Relaxed crystal structures

K2Ca(SO4)2·H2O (P21/m), relaxed in r2SCAN:
{"group": "P2_1/m", "cell": {"a": 6.23, "b": 7.118, "c": 9.741, "beta": 103.92}, "sites": [["K", "4f", 0.1953, 0.0078, 0.336], ["Ca", "2e", 0.3331, 0.25, 0.9673], ["H", "4f", 0.404, 0.6397, 0.7517], ["S", "2e", 0.2666, 0.25, 0.638], ["S", "2e", 0.8393, 0.25, 0.9886], ["O", "2e", 0.018, 0.25, 0.1183], ["O", "2e", 0.0526, 0.25, 0.5314], ["O", "2e", 0.4501, 0.25, 0.5657], ["O", "2e", 0.5007, 0.25, 0.223], ["O", "2e", 0.9427, 0.25, 0.8663], ["O", "4f", 0.2805, 0.0828, 0.7317], ["O", "4f", 0.3063, 0.5832, 0.0199]]}

KB4O6F (R3), relaxed in r2SCAN:
{"group": "R3", "cell": {"a": 6.72, "c": 15.374}, "sites": [["K", "3a", 0, 0, 0.762], ["B", "3a", 0, 0, 0.5029], ["F", "3a", 0, 0, 0.5961], ["B", "9b", 0.1614, 0.2356, 0.1445], ["O", "9b", 0.3261, 0.4561, 0.141], ["O", "9b", 0.2304, 0.0714, 0.1449]]}

KBeB3O6 (R3), relaxed in r2SCAN:
{"group": "R3", "cell": {"a": 6.929, "c": 9.871}, "sites": [["K", "3a", 0, 0, 0.655], ["Be", "3a", 0, 0, 0.3446], ["B", "9b", 0.1623, 0.2286, 0.0209], ["O", "9b", 0.3227, 0.4412, 0.0189], ["O", "9b", 0.2223, 0.0637, 0.0209]]}

KBe(CO3)F (P3), relaxed in r2SCAN:
{"group": "P3", "cell": {"a": 4.547, "c": 4.797}, "sites": [["C", "1a", 0, 0, 0], ["Be", "1b", "1/3", "2/3", 0.0982], ["F", "1b", "1/3", "2/3", 0.4192], ["K", "1c", "2/3", "1/3", 0.5421], ["O", "3d", 0.2662, 0.2954, -0.0031]]}

KLu(CO3)2 (R-3m), relaxed in r2SCAN:
{"group": "R-3m", "cell": {"a": 5.249, "c": 17.241}, "sites": [["K", "3a", 0, 0, 0], ["Lu", "3b", 0, 0, 0.5], ["C", "6c", 0, 0, 0.2413], ["O", "18h", 0.1409, 0.8591, 0.2422]]}

KBe2(CO3)2F (R3), relaxed in r2SCAN:
{"group": "R3", "cell": {"a": 4.611, "c": 22.007}, "sites": [["K", "3a", 0, 0, 0.6667], ["F", "3a", 0, 0, 0.3336], ["Be", "3a", 0, 0, 0.4121], ["Be", "3a", 0, 0, 0.256], ["C", "3a", 0, 0, 0.0936], ["C", "3a", 0, 0, 0.9066], ["O", "9b", 0.2561, 0.2954, 0.0931], ["O", "9b", 0.2553, 0.296, 0.9073]]}

KCa3(CO3)2F3 (P321), relaxed in r2SCAN:
{"group": "P321", "cell": {"a": 5.266, "c": 8.324}, "sites": [["Ca", "1a", 0, 0, 0], ["K", "1b", 0, 0, 0.5], ["Ca", "2d", "1/3", "2/3", 0.315], ["C", "2d", "2/3", "1/3", 0.1741], ["O", "6g", 0.7182, 0.6002, 0.1732], ["F", "3f", 0.5211, 0, 0.5]]}

KY(CO3)F2 (Pm), relaxed in BEEF-vdW:
{"group": "Pm", "cell": {"a": 6.761, "b": 4.972, "c": 8.392, "beta": 111.68}, "sites": [["K", "1a", 0, 0, 0], ["K", "1b", 0.4952, 0.5, 0.4959], ["Y", "1a", 0.0168, 0, 0.4889], ["Y", "1b", 0.522, 0.5, 0.9853], ["C", "1a", 0.3677, 0, 0.8128], ["C", "1b", 0.864, 0.5, 0.3145], ["O", "1a", 0.5183, 0, 0.9616], ["O", "1b", 0.0085, 0.5, 0.4664], ["O", "2c", 0.2895, 0.2242, 0.7398], ["O", "2c", 0.7892, 0.2757, 0.2399], ["F", "1a", 0.2482, 0, 0.3712], ["F", "1a", 0.7825, 0, 0.6026], ["F", "1b", 0.2912, 0.5, 0.1032], ["F", "1b", 0.7554, 0.5, 0.8704]]}

KY(CO3)F2 (R3m), relaxed in r2SCAN:
{"group": "R3m", "cell": {"a": 4.896, "c": 17.453}, "sites": [["Y", "3a", 0, 0, 0], ["F", "3a", 0, 0, 0.1208], ["F", "3a", 0, 0, 0.8792], ["K", "3a", 0, 0, 0.4879], ["C", "3a", 0, 0, 0.6751], ["O", "9b", -0.1508, 0.1508, 0.6739]]}
